Relaxed structures from a DFT study of gaseous O2; name: oxygen

They can include metastable forms and fragments. An ion may have rearranged or come apart. Learned potentials proposed many of the starting structures.

The neutral form of the molecule with SMILES [O][O] (2 O atoms, triplet), relaxed in ωB97X-D3(BJ):
2
pbc="F F F"
O 0.586 0.115 -0.029
O -0.586 -0.115 0.029

The cation of the molecule with SMILES [O][O] (2 O atoms, charge +1, doublet), relaxed in ωB97X-D3(BJ):
2
pbc="F F F"
O 0.536 0.11 -0.059
O -0.536 -0.11 0.059

The anion of the molecule with SMILES [O][O] (2 O atoms, charge -1, doublet), relaxed in ωB97X-D3(BJ):
2
pbc="F F F"
O 0.654 0.106 -0.025
O -0.654 -0.106 0.025
